Relaxed structures: amorphous SiO2/HfO2 with an oxide layer of 75% Be and 25% Zr

Each slab has the added oxide between SiO2 below and HfO2 above. Learned potentials melted, quenched and relaxed it. DFT then relaxed only its middle, for up to 12 steps.

A slab (Be6Hf24O106Si24Zr2), relaxed in r2SCAN:
162
Lattice="10.5 0 0 0 10.5 0 0 0 28" pbc="T T F"
O 4.412 6.795 5.234
O 7.144 5.593 5.335
O 6.762 8.245 5.373
O 9.366 8.758 5.382
O 7.743 0.365 5.568
O 1.712 7.989 5.564
Si 6.051 6.814 5.749
O 9.973 4.476 5.816
O 1.966 5.513 5.77
Si 2.872 6.86 5.954
Si 7.913 9.271 5.962
O 7.751 3.126 6.113
Si 8.308 4.665 6.139
O 5.55 1.588 6.243
Si 0.274 8.526 6.202
Si 7.18 1.645 6.443
Si 0.908 4.649 6.675
O 0.64 10.018 6.693
O 3.124 0.401 6.794
O 1.903 3.441 7.198
Si 4.538 0.977 7.361
O 5.881 6.712 7.361
O 10.245 7.582 7.401
O 8.402 5.485 7.536
O 3.268 7.054 7.532
O 7.734 9.245 7.611
Si 1.796 0.036 7.664
O 4.245 4.676 7.736
O 7.498 1.3 8.021
O 0.429 5.288 8.108
Si 4.544 6.226 8.119
Si 3.195 3.532 8.21
Si 9.655 6.299 8.186
O 5.365 10.351 8.212
O 4.045 2.17 8.319
O 1.057 1.199 8.559
Si 6.973 10.341 8.57
O 2.264 9.379 8.71
O 9.529 2.856 9.331
O 2.678 4.03 9.631
O 4.609 6.203 9.71
O 9.232 6.612 9.733
Si 0.18 1.761 9.79
O 7.63 4.61 10.12
O 7.211 10.098 10.114
Si 2.826 9.307 10.261
O 6.822 7.268 10.417
Si 8.412 3.24 10.47
O 4.28 8.571 10.501
Si 7.965 6.129 10.648
O 7.317 2.116 10.826
Si 5.207 7.248 10.77
O 9.96 0.904 10.936
O 2.988 0.255 11
O 1.095 2.575 10.964
O 1.582 8.594 10.998
Si 2.397 3.581 11.132
Si 6.966 0.631 11.334
O 3.656 2.698 11.649
O 5.427 0.682 11.756
O 9.239 3.437 11.906
Si 3.913 1.144 12.007
Be 10.329 2.083 12.001
O 2.024 4.749 12.102
O 8.098 5.843 12.301
O 5.227 6.699 12.272
O 0.238 6.842 12.458
Si 1.22 8.094 12.478
O 7.789 0.031 12.579
Be 8.928 4.617 12.885
Be 1.149 5.666 12.878
O 2.614 7.605 13.169
O 0.006 1.651 13.47
O 0.76 9.377 13.482
O 3.647 1.012 13.604
Be 10.323 0.13 13.662
Hf 6.501 6.636 13.781
O 7.598 8.288 14.08
Si 7.72 9.899 14.073
O 9.452 4.29 14.369
O 1.251 5.543 14.442
O 9.108 0.07 14.7
Zr 2.987 6.616 14.835
Be 1.596 9.451 14.832
O 6.484 0.024 14.881
O 6.836 4.965 14.859
O 4.907 6.887 14.897
Hf 9.386 2.346 15.033
Be 10.447 5.264 15.14
O 1.69 0.354 15.467
Hf 3.344 1.516 15.472
O 2.708 3.384 15.649
O 2.088 8.245 15.657
O 7.61 2.287 15.981
O 0.102 2.428 16.544
Zr 6.615 4.077 16.581
O 4.299 0.146 16.68
Hf 6.355 0.59 16.72
O 0.005 5.523 16.698
O 5.174 2.486 16.785
O 2.629 5.955 16.95
O 5.861 8.823 17.137
O 10.468 9.238 17.054
Hf 1.563 4.013 17.195
O 5.761 6.05 17.262
Hf 0.924 0.613 17.406
Hf 1.525 7.834 17.562
O 2.429 1.913 17.739
O 8.04 4.52 17.799
Si 6.443 7.455 17.784
O 7.855 10.467 17.85
O 8.033 7.442 18.095
O 2.29 9.704 18.06
Hf 4.242 9.373 18.442
Hf 9.472 5.6 18.503
Hf 4.195 2.456 18.642
Hf 4.099 5.791 18.577
Hf 9.179 9.288 18.587
O 2.958 4.138 18.667
O 3.122 7.572 18.765
O 5.21 0.612 19.024
O 5.41 4.053 18.995
O 0.302 4.225 18.957
O 0.07 7.451 18.972
O 10.433 0.387 19.078
O 5.524 7.558 19.145
O 4.171 2.291 20.714
O 9.425 2.289 20.69
O 4.17 5.79 20.712
O 9.423 5.788 20.689
O 4.17 9.29 20.713
O 9.423 9.289 20.69
O 1.452 2.283 20.899
O 6.697 2.292 20.897
O 1.451 5.785 20.896
O 6.697 5.79 20.898
O 1.452 9.285 20.899
O 6.695 9.29 20.9
Hf 0.338 0.534 21.177
Hf 5.582 0.541 21.195
Hf 0.338 4.034 21.175
Hf 5.582 4.04 21.195
Hf 0.337 7.535 21.175
Hf 5.582 7.539 21.195
Hf 2.918 2.283 22.297
Hf 8.175 2.289 22.277
Hf 2.917 5.784 22.294
Hf 8.175 5.788 22.277
Hf 2.918 9.284 22.297
Hf 8.174 9.289 22.277
O 9.465 0.539 22.645
O 9.468 4.036 22.645
O 9.467 7.539 22.644
O 1.769 0.534 22.718
O 4.213 0.538 22.669
O 7.027 0.542 22.712
O 1.77 4.034 22.712
O 4.213 4.038 22.671
O 7.028 4.041 22.713
O 1.77 7.534 22.713
O 4.213 7.535 22.67
O 7.028 7.539 22.712

A slab (Be6Hf24O106Si24Zr2), relaxed in r2SCAN:
162
Lattice="10.5 0 0 0 10.5 0 0 0 28" pbc="T T F"
O 4.008 6.889 5.214
O 1.86 5.415 5.34
O 0.987 2.714 5.352
O 1.375 8.033 5.398
O 0.278 0.039 5.544
O 5.607 4.732 5.584
O 6.736 7.254 5.599
Si 2.464 6.873 5.811
O 9.162 8.438 5.752
O 5.872 1.86 5.935
Si 5.41 6.345 5.908
Si 0.933 4.253 5.973
O 9.908 4.815 6.079
Si 0.179 8.973 6.051
Si 1.073 1.298 6.203
O 6.916 9.828 6.197
O 2.594 0.757 6.425
Si 6.163 3.413 6.401
O 7.766 3.491 6.42
Si 7.649 8.38 6.389
Si 6.219 0.589 6.932
Si 8.824 4.387 7.22
O 2.664 7.051 7.431
O 1.383 4.031 7.503
O 5.21 6.527 7.507
O 4.829 0.07 7.628
O 0.377 8.959 7.649
O 0.527 1.597 7.733
Si 3.307 0.58 7.88
O 5.564 3.476 7.902
O 8.032 5.595 7.899
O 7.292 1.156 8.044
O 7.77 8.082 8
Si 3.836 6.4 8.358
O 3.392 2.081 8.502
Si 0.557 3.048 8.482
O 9.531 3.603 8.46
O 3.46 4.846 8.48
Si 4.21 3.451 8.766
O 2.446 10.055 8.842
Si 7.947 6.801 8.972
Si 1.113 9.184 9.031
Si 7.155 1.005 9.642
O 4.12 7.144 9.743
O 1.321 7.726 9.709
O 9.25 7.053 9.887
O 1.007 3.162 10.037
O 6.707 6.501 9.954
O 0.083 9.979 10.005
O 6.358 10.201 10.07
O 4.799 3.309 10.265
O 7.673 2.014 10.655
Si 0.181 7.049 10.657
Si 5.346 6.825 10.768
O 0.569 5.575 11.044
Si 0.434 3.97 11.414
O 4.077 10.297 11.418
Si 5.562 9.762 11.481
O 4.88 5.538 11.621
O 5.61 8.148 11.64
Si 0.046 9.765 11.607
Si 5.134 3.92 11.723
O 9.45 3.542 11.762
O 0.143 8.133 11.927
Be 8.036 2.922 12.009
O 9.102 10.253 12.085
O 1.358 10.483 12.235
Be 2.932 0.193 12.275
O 6.572 3.689 12.387
O 4.067 3.216 12.731
O 1.471 3.838 12.663
O 6.467 10.377 12.666
Si 7.972 0.153 13.194
O 8.149 1.751 13.429
O 3.105 0.83 13.688
Be 1.295 0.38 13.872
O 1.848 6.861 13.857
Be 0.723 7.904 13.889
Be 1.105 3.087 14.038
Si 3.737 2.287 14.053
O 8.234 4.231 14.126
O 0.443 1.637 14.204
Zr 2.718 5.233 14.284
O 4.754 5.517 14.43
O 9.84 7.48 14.459
O 0.844 9.477 14.534
O 8.219 9.78 14.517
Hf 6.309 4.275 14.733
O 2.561 3.114 14.78
O 0.112 4.127 14.846
O 5.122 2.398 14.931
Zr 9.263 2.548 15.012
Hf 9.088 5.74 15.075
O 7.072 5.927 15.583
Hf 9.73 9.398 15.701
O 2.862 5.234 16.341
O 9.321 0.848 16.398
O 7.547 2.89 16.355
O 3.473 8.033 16.54
O 3.488 0.967 16.697
O 5.416 4.339 16.713
O 9.359 5.054 16.895
Hf 4.96 6.349 16.863
O 9.28 7.782 16.919
Hf 4.603 9.723 16.883
O 6.023 8.27 16.984
O 6.102 0.568 17.178
Hf 5.084 2.404 17.17
Be 9.924 6.365 17.648
O 1.181 2.845 17.76
O 1.249 9.773 17.774
Hf 7.927 1.249 17.976
O 0.981 6.384 18.042
Hf 2.088 1.15 18.125
Hf 7.631 4.393 18.075
Hf 2.132 4.581 18.064
Hf 2.216 8.034 18.14
Hf 7.658 7.904 18.173
O 6.418 6.141 18.254
O 3.593 2.846 18.54
O 3.675 6.306 18.534
O 8.434 9.801 18.529
O 6.427 2.744 18.604
O 3.762 9.66 18.633
O 8.972 2.861 18.652
O 8.843 6.31 18.768
O 7.704 1.047 20.241
O 7.707 4.549 20.238
O 7.704 8.058 20.239
O 2.454 1.044 20.253
O 2.454 4.543 20.253
O 2.45 8.051 20.253
O 4.982 1.045 20.447
O 10.236 1.048 20.444
O 4.982 4.548 20.439
O 10.236 4.545 20.441
O 4.979 8.048 20.44
O 10.233 8.05 20.446
Hf 3.868 2.796 20.733
Hf 9.121 2.796 20.724
Hf 3.867 6.297 20.734
Hf 9.123 6.297 20.722
Hf 3.865 9.797 20.736
Hf 9.119 9.8 20.726
Hf 1.205 1.045 21.839
Hf 6.459 1.046 21.829
Hf 1.204 4.543 21.837
Hf 6.458 4.548 21.823
Hf 1.203 8.047 21.84
Hf 6.457 8.048 21.825
O 2.502 2.792 22.209
O 7.752 2.799 22.195
O 2.502 6.295 22.209
O 7.755 6.3 22.192
O 2.501 9.796 22.214
O 7.753 9.8 22.202
O 0.057 2.797 22.26
O 5.312 2.8 22.255
O 0.06 6.294 22.255
O 5.313 6.299 22.253
O 0.058 9.798 22.26
O 5.311 9.795 22.258

A slab (Be6Hf24O106Si24Zr2), relaxed in r2SCAN:
162
Lattice="10.5 0 0 0 10.5 0 0 0 28" pbc="T T F"
O 7.545 0.778 5.395
O 10.329 0.141 5.511
O 1.851 8.677 5.623
O 4.796 1.503 5.739
O 2.401 5.958 5.84
O 2.276 0.732 5.889
O 6.737 3.185 5.907
Si 8.825 0.057 6.123
O 4.416 7.71 6.124
O 8.548 8.969 6.118
Si 6.364 1.635 6.152
Si 1.202 10.078 6.216
O 6.147 5.694 6.318
Si 2.773 7.508 6.276
O 2.776 3.269 6.399
Si 3.366 1.736 6.505
Si 2.027 4.667 6.808
O 0.393 4.509 6.855
Si 6.69 4.343 7.019
O 9.346 6.672 7.059
Si 5.548 6.995 7.08
Si 8.456 7.984 7.384
O 8.212 4.478 7.562
O 6.854 7.806 7.592
O 8.913 0.657 7.655
O 6.475 1.238 7.734
Si 9.656 5.201 7.67
O 0.888 9.844 7.806
O 2.497 7.604 7.875
O 3.584 1.217 8.021
O 5.593 3.934 8.161
O 2.55 5.073 8.296
O 4.798 6.534 8.44
Si 7.773 1.135 8.717
O 9.142 8.653 8.688
Si 3.217 6.475 8.786
Si 0.05 9.358 9.109
O 10.115 5.268 9.218
O 8.156 2.535 9.365
Si 3.945 1.06 9.572
Si 5.363 3.522 9.733
O 7.427 0.089 9.895
O 5.285 1.92 9.905
O 0.925 8.245 9.991
O 10.265 0.092 10.107
O 4.205 10.027 10.058
O 3.937 4.034 10.341
O 1.309 3.738 10.364
O 3.039 6.727 10.409
O 2.795 1.664 10.528
Si 0.062 4.694 10.639
Be 8.079 3.093 10.79
O 6.486 4.077 10.816
Si 2.658 3.202 11.054
Si 1.53 7.268 11.106
O 9.377 3.94 11.43
Be 4.412 6.781 11.381
Si 7.394 0.527 11.462
O 0.609 6.015 11.45
Si 4.677 9.694 11.583
Si 10.132 0.273 11.735
O 4.902 8.127 11.825
O 7.664 2.044 11.876
O 5.995 10.464 12.018
O 5.231 5.827 12.241
O 8.629 10.209 12.189
O 10.458 1.707 12.273
O 0.707 9.718 12.274
Si 6.081 4.411 12.435
O 2.192 7.819 12.485
O 2.6 3.412 12.619
O 3.482 10.154 12.622
Be 9.736 2.958 12.694
Si 2.073 9.385 12.997
O 7.441 4.716 13.211
O 5.174 3.445 13.318
Hf 5.458 7.12 13.993
O 7.069 8.282 14.121
O 9.795 3.373 14.21
Zr 3.476 3.697 14.443
O 1.938 9.774 14.524
O 5.868 0.433 14.603
O 1.785 5.057 14.705
O 4.096 5.762 14.745
O 4.037 8.292 14.788
Zr 7.59 10 14.775
O 9.601 10.476 14.853
Be 0.409 4.387 15.041
Hf 4.034 0.008 15.09
O 3.328 1.832 15.134
Hf 8.074 4.49 15.116
O 6.515 5.988 15.329
O 9.729 5.593 15.426
Be 0.549 9.603 15.357
O 0.668 7.904 15.637
Hf 2.563 6.689 15.681
Hf 10.045 1.767 15.9
O 8.213 2.581 16.151
O 0.776 3.344 16.227
O 0.831 0.136 16.506
Si 10.305 6.75 16.484
O 4.355 3.999 16.658
O 7.383 9.976 16.797
O 4.604 10.139 16.96
O 7.512 4.741 17.061
Hf 5.635 5.626 17.157
O 1.05 5.955 17.183
O 3.789 6.954 17.274
O 9.086 7.4 17.28
Be 6.059 0.268 17.607
O 6.048 1.821 18.015
O 10.049 1.896 17.973
O 6.195 7.367 18.066
Hf 7.749 3.161 18.226
Hf 0.888 3.72 18.22
O 2.294 1.932 18.295
Hf 4.147 2.9 18.328
Hf 4.384 8.607 18.329
Hf 7.924 8.653 18.286
Hf 0.94 0.325 18.408
O 5.92 4.313 18.806
O 9.524 4.286 18.8
O 2.709 4.374 18.842
O 2.595 9.612 18.794
O 9.6 9.772 18.82
O 6.095 9.744 18.877
O 0.834 3.14 20.459
O 4.335 3.14 20.456
O 7.837 3.142 20.454
O 0.827 8.392 20.451
O 4.336 8.39 20.451
O 7.846 8.392 20.451
O 0.834 0.419 20.646
O 4.335 0.415 20.647
O 7.837 0.418 20.643
O 0.832 5.666 20.647
O 4.333 5.665 20.648
O 7.834 5.668 20.643
Hf 9.582 4.549 20.939
Hf 2.582 4.551 20.941
Hf 6.085 4.552 20.938
Hf 2.582 9.804 20.935
Hf 6.088 9.803 20.933
Hf 9.585 9.8 20.936
Hf 0.834 1.885 22.041
Hf 4.335 1.887 22.038
Hf 7.837 1.885 22.037
Hf 0.831 7.138 22.035
Hf 4.335 7.138 22.035
Hf 7.836 7.138 22.034
O 2.585 3.18 22.414
O 6.086 3.179 22.409
O 9.581 3.177 22.413
O 2.581 8.431 22.403
O 6.087 8.43 22.403
O 9.585 8.429 22.414
O 2.584 0.739 22.462
O 6.086 0.738 22.461
O 9.585 0.734 22.464
O 2.583 5.991 22.463
O 6.085 5.99 22.462
O 9.582 5.986 22.463

A slab (Be6Hf24O106Si24Zr2), relaxed in r2SCAN:
162
Lattice="10.5 0 0 0 10.5 0 0 0 28" pbc="T T F"
O 3.939 5.173 5.288
O 6.318 6.711 5.265
O 8.316 8.392 5.443
O 1.421 1.264 5.519
O 9.181 1.003 5.585
O 1.202 4.577 5.583
O 3.978 0.631 5.72
O 0.269 9.429 5.719
O 8.992 4.563 5.781
O 10.44 6.802 5.791
O 5.67 9.144 5.751
O 6.534 1.057 5.944
Si 5.37 5.598 5.956
Si 6.825 8.054 6.026
Si 0.126 0.5 6.102
O 6.305 4.277 6.113
Si 9.786 8.22 6.15
Si 2.709 4.539 6.175
Si 10.389 5.257 6.264
Si 5.329 0.082 6.394
Si 2.78 1.459 6.388
O 3.137 3.019 6.473
Si 7.97 1.132 6.666
Si 7.769 4.099 6.771
O 8.038 2.604 7.301
O 4.993 6.322 7.357
O 2.613 5.385 7.56
O 0.086 0.824 7.715
O 7.034 8.044 7.655
O 9.595 8.329 7.765
O 8.042 10.459 7.778
O 2.591 0.856 7.889
O 10.423 5.112 7.898
O 5.168 0.045 8.017
O 7.86 4.992 8.121
Si 8.206 8.943 8.344
Si 3.793 6.082 8.4
Si 1.27 0.757 8.816
Si 9.235 4.966 8.99
O 4.369 2.153 9.332
O 3.607 7.428 9.31
Si 4.912 0.644 9.464
O 4.172 4.856 9.517
O 1.29 2.066 9.744
O 1.11 9.949 9.717
O 9.491 3.633 9.872
O 7.969 9.012 9.893
O 8.98 6.141 10.094
O 3.886 10.081 10.062
Si 4.274 3.453 10.309
O 6.272 0.739 10.538
Si 3.822 8.513 10.55
Be 7.312 9.895 10.88
O 5.67 3.26 11.147
Si 1.688 2.194 11.306
O 3.011 3.166 11.348
Si 1.39 9.766 11.312
Si 9.439 3.359 11.471
O 5.129 8.379 11.451
O 2.456 8.552 11.458
Si 6.585 2.006 11.677
O 8.152 2.381 11.692
Si 8.507 6.072 11.652
O 1.971 0.699 11.887
O 0.344 2.76 12.026
O 6.946 5.674 11.961
O 0.015 9.42 12.012
O 9.299 4.766 12.268
O 7.874 9.969 12.259
O 8.792 7.461 12.361
Si 9.098 9.032 12.682
Be 5.325 8.376 12.951
O 6.023 1.646 13.152
Si 6.163 5.597 13.38
O 5.314 6.964 13.586
Be 5.018 2.728 13.707
O 5.49 4.187 13.791
O 5.722 9.334 14.169
O 9.325 9.107 14.271
O 0.007 6.36 14.544
O 7.108 5.842 14.71
O 4.16 2.029 14.758
O 1.702 3.881 15.063
O 8.525 3.697 15.228
Zr 5.865 0.595 15.309
Hf 10.403 4.617 15.396
Zr 6.387 7.736 15.44
Hf 10.1 7.973 15.639
O 7.91 1.121 15.73
Be 8.889 2.319 15.918
Hf 3.201 3.237 16.137
Hf 6.695 4.272 16.097
O 4.646 7.457 16.264
O 4.537 4.74 16.394
O 8.334 7.396 16.353
O 6.834 9.515 16.527
O 5.771 2.445 16.631
O 1.341 8.486 16.6
O 10.229 2.622 16.686
O 4.415 10.286 16.749
Be 8.211 0.011 16.863
O 10.193 5.854 17.042
O 9.576 9.716 17.003
Hf 3.263 8.566 17.21
O 6.541 6.042 17.305
O 2.631 1.852 17.507
O 2.024 4.25 17.793
O 7.609 3.854 17.853
Be 3.564 0.631 17.953
Hf 4.644 5.891 18.063
O 2.757 6.755 18.105
Hf 8.33 6.552 18.159
O 7.474 0.707 18.329
Hf 0.795 2.6 18.351
Hf 0.483 9.541 18.399
O 2.476 9.979 18.406
Hf 6.207 9.575 18.533
Hf 6.411 2.421 18.573
Hf 1.041 5.824 18.554
O 4.794 8.019 18.836
O 7.557 8.118 18.866
O 4.88 0.826 18.992
O 10.433 0.858 19.007
O 4.973 4.175 19.017
O 10.269 7.621 18.951
O 10.282 4.269 19.091
O 0.941 2.532 20.648
O 6.192 2.533 20.65
O 0.942 6.042 20.646
O 6.192 6.038 20.649
O 0.944 9.54 20.647
O 6.193 9.539 20.649
O 3.665 2.543 20.843
O 8.914 2.543 20.843
O 3.665 6.042 20.844
O 8.913 6.042 20.842
O 3.665 9.541 20.843
O 8.916 9.541 20.843
Hf 4.78 0.792 21.133
Hf 10.03 0.792 21.131
Hf 4.779 4.293 21.136
Hf 10.028 4.294 21.132
Hf 4.78 7.793 21.133
Hf 10.03 7.792 21.13
Hf 2.194 2.539 22.232
Hf 7.444 2.539 22.234
Hf 2.193 6.041 22.232
Hf 7.445 6.041 22.234
Hf 2.194 9.54 22.232
Hf 7.446 9.54 22.233
O 0.901 0.792 22.604
O 6.152 0.792 22.605
O 0.901 4.293 22.602
O 6.151 4.291 22.607
O 0.901 7.793 22.604
O 6.151 7.795 22.605
O 3.341 0.791 22.656
O 8.593 0.791 22.656
O 3.342 4.291 22.66
O 8.592 4.293 22.659
O 3.342 7.791 22.657
O 8.593 7.79 22.658

A slab (Be6Hf24O106Si24Zr2), relaxed in r2SCAN:
162
Lattice="10.5 0 0 0 10.5 0 0 0 28" pbc="T T F"
O 1.486 5.811 5.212
O 1.448 0.438 5.506
O 2.027 2.975 5.468
O 0.643 8.482 5.568
O 9.312 0.175 5.887
O 3.98 1.221 5.883
Si 1.259 4.335 5.925
O 6.756 0.891 6.049
O 10.128 4.132 5.965
Si 1.515 7.2 6.121
O 5.111 9.277 6.129
Si 0.287 9.986 6.128
Si 2.407 1.551 6.202
O 3.102 7.544 6.335
Si 5.26 0.381 6.454
Si 8.188 0.898 6.861
Si 4.492 8.036 7.013
O 7.865 5.227 7.141
O 8.543 2.497 7.187
Si 9.067 4.085 7.22
O 5.612 6.841 7.208
O 1.867 4.511 7.428
O 0.76 6.857 7.527
O 2.063 1.444 7.832
O 0.387 9.993 7.751
Si 6.961 6.324 8.007
O 5.217 0.581 8.055
O 8.077 10.421 8.206
Si 0.943 5.465 8.348
O 7.754 7.709 8.44
O 10.018 4.666 8.471
O 4.125 8.691 8.47
Si 0.948 0.635 8.752
Si 7.715 9.152 9.121
Si 4.861 9.972 9.163
O 6.616 5.354 9.326
O 10.331 1.642 9.38
O 6.249 9.336 9.752
O 1.457 5.532 9.867
O 8.258 3.27 10
O 1.732 10.453 9.963
O 5.703 2.877 10.14
O 8.875 9.089 10.223
Si 6.837 4.039 10.298
O 4.425 0.436 10.415
O 1.424 7.954 10.466
Si 9.398 2.268 10.575
Si 4.596 1.993 10.949
O 3.18 2.712 10.913
Si 1.355 6.497 11.148
Si 1.428 9.396 11.118
O 8.649 1.001 11.309
Si 9.033 9.948 11.563
O 10.285 3.022 11.716
O 6.845 4.502 11.859
O 0.086 9.77 11.942
O 10.488 6.423 12.032
O 2.607 6.257 12.139
Be 2.444 2.669 12.183
O 2.571 9.48 12.269
O 5.017 1.982 12.587
O 8.069 9.228 12.636
O 1.691 1.448 12.843
O 2.197 3.688 13.31
Si 2.272 0.076 13.402
Hf 0.198 3.017 13.624
Si 10.062 6.381 13.62
O 8.487 5.995 13.743
Zr 7.15 4.607 13.774
Hf 2.799 5.492 13.891
Si 7.192 9.508 13.93
O 7.016 0.652 14.032
O 8.607 3.192 14.041
O 5.755 8.751 13.968
O 9.726 1.01 14.054
O 4.78 4.96 14.095
O 3.709 0.194 14.181
O 0.469 5.128 14.233
O 10.299 7.737 14.412
Hf 5.205 1.55 14.47
Be 8.334 1.636 14.51
O 1.363 10.043 14.619
O 2.857 7.435 14.828
Si 0.197 0.473 15.238
Zr 4.235 8.944 15.193
O 6.374 3.061 15.313
O 7.995 9.008 15.262
Be 9.564 8.437 15.522
O 0.864 1.946 15.642
O 3.888 2.639 15.819
O 6.645 5.67 15.921
Hf 4.958 4.433 16.049
O 8.242 1.347 16.15
O 3.141 5.301 16.244
O 5.498 10.386 16.216
Be 2.892 6.912 16.331
O 10.017 9.962 16.319
O 4.234 7.668 16.812
O 9.415 7.571 16.933
O 3.048 0.299 17.008
Hf 2.361 2.116 17.126
O 8.745 4.289 17.074
Hf 7.849 10.008 17.073
Hf 7.882 6.228 17.34
Hf 7.433 2.665 17.376
O 1.784 6.774 17.633
Be 2.558 5.326 17.788
O 6.92 8.224 17.758
O 5.729 3.665 17.854
O 1.602 4.043 17.915
Hf 4.685 0.477 18.193
O 6.728 0.889 18.176
O 0.612 1.564 18.29
Hf 0.259 7.651 18.413
Hf 10.194 3.92 18.454
Hf 5.201 7.49 18.508
O 3.636 2.103 18.829
O 3.957 5.656 18.835
O 6.526 5.867 18.812
O 9.162 9.829 18.792
Si 0.126 0.172 18.915
O 8.802 2.518 18.945
O 9.521 5.877 18.904
O 1.125 9.417 18.861
Be 5.383 4.675 19.023
O 4.236 9.237 19.001
O 5.071 0.578 20.569
O 10.318 0.587 20.557
O 5.075 4.08 20.567
O 10.319 4.085 20.561
O 5.075 7.572 20.572
O 10.322 7.582 20.562
O 2.544 0.573 20.753
O 7.79 0.588 20.761
O 2.544 4.072 20.755
O 7.792 4.09 20.766
O 2.548 7.572 20.76
O 7.793 7.584 20.764
Hf 3.66 2.325 21.046
Hf 8.906 2.337 21.046
Hf 3.662 5.821 21.05
Hf 8.908 5.836 21.05
Hf 8.905 9.337 21.044
Hf 3.661 9.324 21.051
Hf 1.071 0.575 22.141
Hf 1.072 4.073 22.144
Hf 1.073 7.573 22.145
Hf 6.322 0.583 22.155
Hf 6.322 4.083 22.157
Hf 6.324 7.58 22.159
O 5.028 2.332 22.524
O 10.278 2.333 22.517
O 5.025 5.824 22.532
O 10.276 5.831 22.523
O 5.025 9.33 22.53
O 10.275 9.336 22.515
O 2.22 2.321 22.568
O 7.471 2.334 22.577
O 2.217 5.82 22.569
O 7.47 5.836 22.582
O 2.216 9.323 22.569
O 7.467 9.334 22.574

A slab (Be6Hf24O106Si24Zr2), relaxed in r2SCAN:
162
Lattice="10.5 0 0 0 10.5 0 0 0 28" pbc="T T F"
O 3.78 10.468 5.193
O 1.109 0.936 5.272
O 9.047 0.356 5.482
O 6.567 9.819 5.452
O 8.426 7.992 5.61
Si 2.573 0.771 5.952
Si 8.095 9.594 5.984
Si 10.237 1.318 6.107
O 10.096 2.97 6.117
O 6.473 6.124 6.109
Si 5.128 10.182 6.117
O 3.135 2.263 6.291
O 8.878 5.301 6.356
Si 7.968 6.648 6.466
O 5.051 3.951 6.636
O 5.435 1.147 6.799
O 4.681 8.892 7.002
Si 4.541 2.48 7.087
Si 9.962 4.317 7.079
Si 5.628 5.337 7.259
O 0.673 5.413 7.358
O 2.347 10.496 7.388
O 8.275 9.634 7.597
O 10.433 0.871 7.661
O 2.32 7.533 7.777
O 4.578 6.407 7.867
O 7.896 7.128 8.035
Si 3.906 7.888 8.016
O 10.276 7.886 8.24
Si 0.96 6.769 8.252
Si 1.273 0.52 8.492
O 9.624 3.639 8.526
O 6.603 4.826 8.458
Si 8.754 8.41 8.549
O 4.354 2.448 8.694
O 1.853 1.902 9.148
O 4.018 8.567 9.458
Si 3.178 2.56 9.786
O 1.261 6.206 9.774
O 0.962 10.115 9.831
Si 7.231 5.084 9.904
O 8.832 5.621 10.014
O 8.369 8.78 10.046
Si 9.311 4.022 10.068
O 2.866 4.09 10.241
O 7.746 3.572 10.401
Si 2.301 5.502 10.805
O 6.381 5.985 10.889
O 3.746 1.673 11.021
Si 3.743 8.132 10.976
O 10.406 3.586 11.108
O 3.512 6.537 11.103
Si 1.071 9.714 11.437
Si 8.745 8.805 11.595
O 2.453 8.875 11.604
O 10.326 8.651 11.749
O 5.067 8.608 11.754
O 5.51 3.274 12.101
Be 7.173 6.313 12.102
O 8.207 10.243 12.176
Si 4.668 1.886 12.329
O 1.614 5.246 12.289
Be 0.579 4.009 12.357
O 7.753 7.776 12.44
O 5.922 0.716 12.488
O 0.96 0.313 12.587
O 7.925 2.441 12.899
Si 7.489 0.922 13.03
Si 6.738 3.596 13.123
O 7.419 5.116 13.13
Hf 6.123 9.03 13.253
O 3.766 1.694 13.602
O 0.447 3.64 13.825
Be 0.827 0.592 14.09
Be 3.341 0.461 14.308
O 10.166 6.182 14.338
O 5.404 7.502 14.276
O 4.312 9.695 14.304
Hf 1.611 5.701 14.411
O 7.371 0.156 14.492
O 6.139 3.281 14.54
O 10.022 1.271 14.782
Hf 8.446 5.678 14.932
O 2.815 4.34 14.999
O 2.78 7.4 14.991
Si 4.179 8.232 15.023
O 2.018 0.351 15.093
Si 10.243 2.877 15.063
O 8.791 3.624 15.353
O 7.786 7.462 15.389
Be 5.573 3.695 15.827
Hf 8.239 0.402 16.375
O 0.653 3.226 16.369
Be 2.05 0.249 16.642
O 4.519 2.852 16.638
O 6.471 4.789 16.58
O 1.31 5.903 16.603
O 4.42 8.47 16.627
Zr 2.702 3.783 16.896
O 9.491 9.296 16.894
O 8.967 5.679 17.043
O 6.878 1.796 17.12
O 3.868 5.585 17.174
O 9.266 1.861 17.267
Hf 2.731 7.281 17.312
Hf 8.143 7.726 17.279
O 1.898 9.32 17.323
Hf 8.07 3.594 17.41
O 7.023 9.565 17.414
O 2.067 1.485 17.602
Hf 0.404 2.208 18.428
Zr 5.322 2.167 18.408
Hf 5.454 5.421 18.405
Hf 0.204 5.588 18.369
O 6.569 7.177 18.381
Hf 5.375 8.958 18.437
Hf 0.293 9.059 18.5
O 1.485 4.038 18.615
O 1.402 7.232 18.782
O 4.598 0.283 18.86
O 6.69 3.777 18.857
O 9.471 3.872 18.902
O 9.445 7.451 18.891
O 10.091 0.344 19.036
O 4.158 3.79 18.982
O 4.108 7.412 18.956
O 0.208 2.087 20.596
O 5.461 2.088 20.602
O 0.211 5.584 20.594
O 5.46 5.589 20.602
O 0.21 9.085 20.596
O 5.464 9.085 20.6
O 2.936 2.09 20.798
O 8.181 2.089 20.789
O 2.934 5.591 20.796
O 8.184 5.591 20.789
O 2.933 9.092 20.798
O 8.185 9.089 20.79
Hf 4.049 0.34 21.089
Hf 9.299 0.34 21.078
Hf 4.05 3.842 21.087
Hf 9.298 3.839 21.076
Hf 4.048 7.342 21.088
Hf 9.3 7.34 21.077
Hf 1.462 2.089 22.182
Hf 6.715 2.087 22.184
Hf 1.462 5.587 22.182
Hf 6.717 5.59 22.183
Hf 1.46 9.088 22.183
Hf 6.718 9.086 22.184
O 0.169 0.339 22.551
O 2.609 0.34 22.613
O 5.423 0.338 22.558
O 7.865 0.338 22.605
O 0.168 3.84 22.55
O 2.61 3.84 22.61
O 5.422 3.842 22.559
O 7.863 3.84 22.602
O 0.168 7.339 22.551
O 2.608 7.34 22.611
O 5.422 7.344 22.558
O 7.865 7.338 22.607
